Relaxed structures: Fm-3m SrF2(110) on Pnma MoO3(100)

2 cells of SrF2(110) on 3 of MoO3(100), with [1-10] along [001]; the film is strained by −4.2% and −4.4% in the plane and +3.9% along its normal. The learned potential PET-MAD placed the film on the substrate, for up to three pairs of terminations. DFT then relaxed up to 6 Å on each side of the interface, with the rest of the substrate held and the rest of the film rigid, and the same atoms of each slab alone.

The interface (36 F, 18 Mo, 54 O and 18 Sr atoms), relaxed in r2SCAN+rVV10:
126
Lattice="0 3.9015 0 -11.0606 0 0 0 0 53.76" pbc="T T F"
O -10.141 0.112 7.164
O -6.455 0.112 7.164
O -2.768 0.112 7.164
Mo -10.141 0.282 8.82
Mo -6.454 0.282 8.82
Mo -2.768 0.282 8.82
O -10.143 2.015 9.037
O -6.456 2.015 9.037
O -2.769 2.015 9.037
O -8.299 3.886 9.361
O -4.612 3.886 9.361
O -0.925 3.886 9.361
O -10.143 0.001 11.198
O -6.456 0.001 11.198
O -2.77 0.001 11.198
O -8.3 1.88 11.498
O -4.614 1.88 11.498
O -0.927 1.88 11.498
Mo -8.297 3.609 11.726
Mo -4.61 3.609 11.726
Mo -0.923 3.609 11.726
O -8.296 3.767 13.391
O -4.609 3.767 13.391
O -0.922 3.767 13.391
O -10.139 1.817 13.986
O -6.452 1.817 13.986
O -2.765 1.817 13.986
Mo -10.139 1.651 15.652
Mo -6.452 1.651 15.652
Mo -2.765 1.651 15.652
O -10.139 3.819 15.874
O -6.452 3.819 15.874
O -2.765 3.819 15.874
O -8.296 1.95 16.182
O -4.609 1.95 16.182
O -0.922 1.95 16.182
O -10.139 1.951 18.003
O -6.452 1.951 18.003
O -2.765 1.951 18.003
O -8.296 0.082 18.311
O -4.609 0.082 18.311
O -0.922 0.082 18.311
Mo -8.296 2.25 18.533
Mo -4.609 2.25 18.533
Mo -0.922 2.25 18.533
O -8.296 2.085 20.199
O -4.609 2.085 20.199
O -0.922 2.085 20.199
O -10.139 0.134 20.794
O -6.452 0.134 20.794
O -2.765 0.134 20.794
Mo -10.138 0.3 22.457
Mo -6.448 0.299 22.457
Mo -2.762 0.302 22.457
O -10.13 2.03 22.678
O -6.451 2.029 22.681
O -2.765 2.032 22.676
O -8.29 0.002 23.003
O -4.61 0.004 22.992
O -0.917 0.005 22.977
O -10.136 0.003 24.821
O -6.444 0.003 24.845
O -2.76 0.003 24.794
O -8.29 1.876 25.131
O -4.605 1.878 25.144
O -0.917 1.876 25.139
Mo -8.293 3.606 25.342
Mo -4.592 3.612 25.36
Mo -0.922 3.613 25.364
O -8.328 3.781 27.003
O -4.491 3.781 27.017
O -0.979 3.776 27.018
F -10.076 1.924 29.514
F -7.308 1.924 29.54
F -4.549 1.914 29.534
F -1.792 1.914 29.503
Sr -3.173 3.866 29.643
Sr -8.69 3.875 29.692
Sr -5.922 1.919 31.606
Sr -0.407 1.919 31.587
F -10.039 3.871 31.687
F -7.353 3.871 31.695
F -4.492 3.869 31.672
F -1.834 3.869 31.661
F -10.13 1.92 33.761
F -7.259 1.92 33.769
F -4.594 1.919 33.765
F -1.728 1.919 33.757
Sr -8.696 3.871 33.794
Sr -3.16 3.87 33.786
Sr -5.927 1.92 35.886
Sr -0.397 1.92 35.886
F -10.029 3.871 35.886
F -7.357 3.87 35.886
F -4.498 3.871 35.886
F -1.827 3.87 35.886
F -10.122 1.919 38.006
F -7.264 1.92 38.006
F -4.592 1.919 38.006
F -1.733 1.92 38.006
Sr -8.693 3.87 38.007
Sr -3.162 3.87 38.007
Sr -5.927 1.92 40.127
Sr -0.397 1.92 40.127
F -10.029 3.871 40.127
F -7.357 3.87 40.127
F -4.498 3.871 40.127
F -1.827 3.87 40.127
Sr -8.692 3.87 42.23
Sr -3.162 3.87 42.23
F -10.126 1.918 42.256
F -7.256 1.918 42.255
F -4.596 1.918 42.256
F -1.725 1.918 42.255
F -10.024 3.867 44.348
F -7.361 3.867 44.346
F -4.494 3.867 44.348
F -1.83 3.867 44.346
Sr -5.928 1.916 44.419
Sr -0.397 1.916 44.419
Sr -8.692 3.865 46.358
Sr -3.161 3.865 46.358
F -10.064 1.915 46.488
F -7.316 1.915 46.487
F -4.534 1.915 46.488
F -1.786 1.915 46.487

The strained slab of Fm-3m SrF2(110) alone (36 F and 18 Sr atoms), relaxed in r2SCAN+rVV10:
54
Lattice="0 3.9015 0 -11.0606 0 0 0 0 30.24" pbc="T T F"
F -10.053 1.918 6.64
F -7.305 1.918 6.642
F -4.527 1.919 6.638
F -1.778 1.919 6.635
Sr -8.681 3.868 6.772
Sr -3.154 3.87 6.768
Sr -5.919 1.921 8.709
Sr -0.39 1.921 8.704
F -10.016 3.871 8.779
F -7.351 3.871 8.784
F -4.486 3.872 8.781
F -1.82 3.872 8.777
F -10.122 1.922 10.873
F -7.25 1.922 10.875
F -4.591 1.923 10.874
F -1.72 1.923 10.873
Sr -8.687 3.872 10.9
Sr -3.155 3.874 10.899
Sr -5.922 1.924 13.003
Sr -0.392 1.924 13.003
F -10.023 3.875 13.003
F -7.351 3.874 13.003
F -4.493 3.875 13.003
F -1.821 3.874 13.003
F -10.117 1.923 15.123
F -7.258 1.924 15.123
F -4.586 1.923 15.123
F -1.728 1.924 15.123
Sr -8.687 3.875 15.124
Sr -3.157 3.875 15.124
Sr -5.922 1.924 17.244
Sr -0.392 1.924 17.244
F -10.023 3.875 17.243
F -7.351 3.874 17.244
F -4.493 3.875 17.243
F -1.821 3.874 17.244
Sr -8.686 3.874 19.347
Sr -3.156 3.874 19.347
F -10.121 1.922 19.373
F -7.25 1.923 19.372
F -4.59 1.922 19.373
F -1.72 1.923 19.372
Sr -5.922 1.921 21.536
Sr -0.392 1.921 21.536
F -10.018 3.871 21.465
F -7.355 3.871 21.463
F -4.488 3.871 21.465
F -1.825 3.871 21.463
Sr -8.686 3.87 23.475
Sr -3.156 3.87 23.475
F -10.059 1.919 23.605
F -7.31 1.919 23.604
F -4.528 1.919 23.605
F -1.78 1.919 23.604
